Relaxed structures from a DFT study of NH3 adsorbed on Al/Sc-terminated Al3Sc(111)

They can include metastable forms and reference structures, such as a clean host or a free molecule. Learned potentials proposed many of the starting structures, and made any amorphous part.

A slab (Al48H3NSc16), relaxed in rev-vdW-DF2 with the first 32 atoms held:
68
Lattice="11.5808 0 0 -5.7904 10.0292 0 0 0 22.5" pbc="T T F"
Sc 0 0 6
Al 2.895 0 6
Sc 5.79 0 6
Al 8.686 0 6
Al -1.448 2.507 6
Al 1.448 2.507 6
Al 4.343 2.507 6
Al 7.238 2.507 6
Sc -2.895 5.015 6
Al 0 5.015 6
Sc 2.895 5.015 6
Al 5.79 5.015 6
Al -4.343 7.522 6
Al -1.448 7.522 6
Al 1.448 7.522 6
Al 4.343 7.522 6
Al 1.448 0.836 8.364
Al 4.343 0.836 8.364
Al 7.238 0.836 8.364
Al 10.133 0.836 8.364
Sc 0 3.343 8.364
Al 2.895 3.343 8.364
Sc 5.79 3.343 8.364
Al 8.686 3.343 8.364
Al -1.448 5.85 8.364
Al 1.448 5.85 8.364
Al 4.343 5.85 8.364
Al 7.238 5.85 8.364
Sc -2.895 8.358 8.364
Al 0 8.358 8.364
Sc 2.895 8.358 8.364
Al 5.79 8.358 8.364
Sc 2.891 1.669 10.71
Sc 8.681 1.674 10.713
Sc -0.007 6.69 10.71
Sc 5.79 6.691 10.71
Al -0.004 1.711 10.771
Al 5.787 1.711 10.772
Al -1.426 4.165 10.765
Al 1.43 4.172 10.798
Al 4.348 4.176 10.793
Al 7.202 4.162 10.772
Al -2.898 6.723 10.765
Al 2.893 6.705 10.798
Al -4.321 9.181 10.759
Al -1.481 9.178 10.765
Al 1.471 9.181 10.766
Al 4.307 9.178 10.771
Sc 0 0 13.051
Sc 5.787 0.001 13.054
Sc 8.683 5.017 13.054
Al -1.435 2.521 13.244
Al 1.417 2.49 13.213
Al 4.374 2.502 13.197
Al -0.037 4.986 13.196
Sc 2.892 5.017 13.242
Al 5.81 4.99 13.199
Al -4.324 7.543 13.239
Al 1.453 7.568 13.197
Al 4.342 7.558 13.212
Al -2.904 10.003 13.239
Al 2.889 10.012 13.244
Al 7.227 2.514 13.26
Al -1.463 7.531 13.256
N 2.892 5.018 15.597
H 3.699 4.505 15.964
H 2.046 4.576 15.969
H 2.934 5.972 15.967

A slab (Al48H3NSc16), relaxed in rev-vdW-DF2 with the first 32 atoms held:
68
Lattice="11.5808 0 0 -5.7904 10.0292 0 0 0 22.5" pbc="T T F"
Sc 0 0 6
Al 2.895 0 6
Sc 5.79 0 6
Al 8.686 0 6
Al -1.448 2.507 6
Al 1.448 2.507 6
Al 4.343 2.507 6
Al 7.238 2.507 6
Sc -2.895 5.015 6
Al 0 5.015 6
Sc 2.895 5.015 6
Al 5.79 5.015 6
Al -4.343 7.522 6
Al -1.448 7.522 6
Al 1.448 7.522 6
Al 4.343 7.522 6
Al 1.448 0.836 8.364
Al 4.343 0.836 8.364
Al 7.238 0.836 8.364
Al 10.133 0.836 8.364
Sc 0 3.343 8.364
Al 2.895 3.343 8.364
Sc 5.79 3.343 8.364
Al 8.686 3.343 8.364
Al -1.448 5.85 8.364
Al 1.448 5.85 8.364
Al 4.343 5.85 8.364
Al 7.238 5.85 8.364
Sc -2.895 8.358 8.364
Al 0 8.358 8.364
Sc 2.895 8.358 8.364
Al 5.79 8.358 8.364
Sc 2.89 1.674 10.713
Sc 8.682 1.669 10.709
Sc 0 6.691 10.71
Sc 5.784 6.69 10.71
Al -0.003 1.711 10.772
Al 5.786 1.711 10.771
Al -1.443 4.176 10.793
Al 1.412 4.162 10.772
Al 4.365 4.165 10.765
Al 7.221 4.172 10.798
Al -2.898 6.704 10.798
Al 2.892 6.722 10.765
Al -4.319 9.181 10.766
Al -1.483 9.178 10.771
Al 1.47 9.181 10.759
Al 4.31 9.178 10.765
Sc 5.791 0 13.051
Sc 11.577 0.001 13.054
Sc 2.892 5.017 13.054
Al -1.417 2.502 13.196
Al 4.355 2.521 13.244
Al 7.207 2.49 13.213
Al 0.019 4.99 13.199
Al 5.753 4.987 13.196
Sc 8.682 5.016 13.242
Al 1.466 7.543 13.239
Al -4.337 7.568 13.198
Al -1.448 7.558 13.211
Al -2.901 10.011 13.244
Al 2.886 10.003 13.239
Al 1.436 2.514 13.26
Al 4.327 7.531 13.256
N 8.682 5.016 15.598
H -2.117 4.465 15.964
H 7.816 4.614 15.969
H -2.812 5.967 15.969

A slab (Al48H3NSc16), relaxed in rev-vdW-DF2 with the first 32 atoms held:
68
Lattice="11.5808 0 0 -5.7904 10.0292 0 0 0 22.5" pbc="T T F"
Sc 0 0 6
Al 2.895 0 6
Sc 5.79 0 6
Al 8.686 0 6
Al -1.448 2.507 6
Al 1.448 2.507 6
Al 4.343 2.507 6
Al 7.238 2.507 6
Sc -2.895 5.015 6
Al 0 5.015 6
Sc 2.895 5.015 6
Al 5.79 5.015 6
Al -4.343 7.522 6
Al -1.448 7.522 6
Al 1.448 7.522 6
Al 4.343 7.522 6
Al 1.448 0.836 8.364
Al 4.343 0.836 8.364
Al 7.238 0.836 8.364
Al 10.133 0.836 8.364
Sc 0 3.343 8.364
Al 2.895 3.343 8.364
Sc 5.79 3.343 8.364
Al 8.686 3.343 8.364
Al -1.448 5.85 8.364
Al 1.448 5.85 8.364
Al 4.343 5.85 8.364
Al 7.238 5.85 8.364
Sc -2.895 8.358 8.364
Al 0 8.358 8.364
Sc 2.895 8.358 8.364
Al 5.79 8.358 8.364
Sc 8.683 1.673 10.723
Sc -0.003 6.69 10.725
Sc 5.789 6.692 10.729
Al -4.336 9.179 10.739
Al -1.465 9.175 10.745
Al 1.477 9.179 10.748
Sc 2.891 1.648 10.787
Al -0.004 1.711 10.756
Al 5.787 1.71 10.756
Al -1.427 4.17 10.77
Al 1.416 4.161 10.776
Al 4.361 4.164 10.771
Al 7.207 4.168 10.774
Al -2.898 6.726 10.773
Al 2.892 6.717 10.771
Al 4.3 9.177 10.753
Sc 5.806 0.014 13.006
Sc 11.56 0.014 13.005
Sc -2.898 5.034 13.057
Sc 2.893 5.023 13.068
Al -1.444 2.539 13.244
Al 1.385 2.539 13.233
Al 4.405 2.547 13.221
Al -0.014 5.007 13.249
Al 5.788 5.007 13.249
Al -4.334 7.579 13.213
Al -1.449 7.565 13.225
Al 1.47 7.552 13.242
Al 2.888 10.009 13.238
Al 7.235 2.53 13.257
Al 4.321 7.542 13.255
Al -2.904 10.021 13.478
N 2.9 0.191 15.609
H 2.918 1.184 15.875
H -3.724 9.792 16.027
H -2.067 9.764 16.019
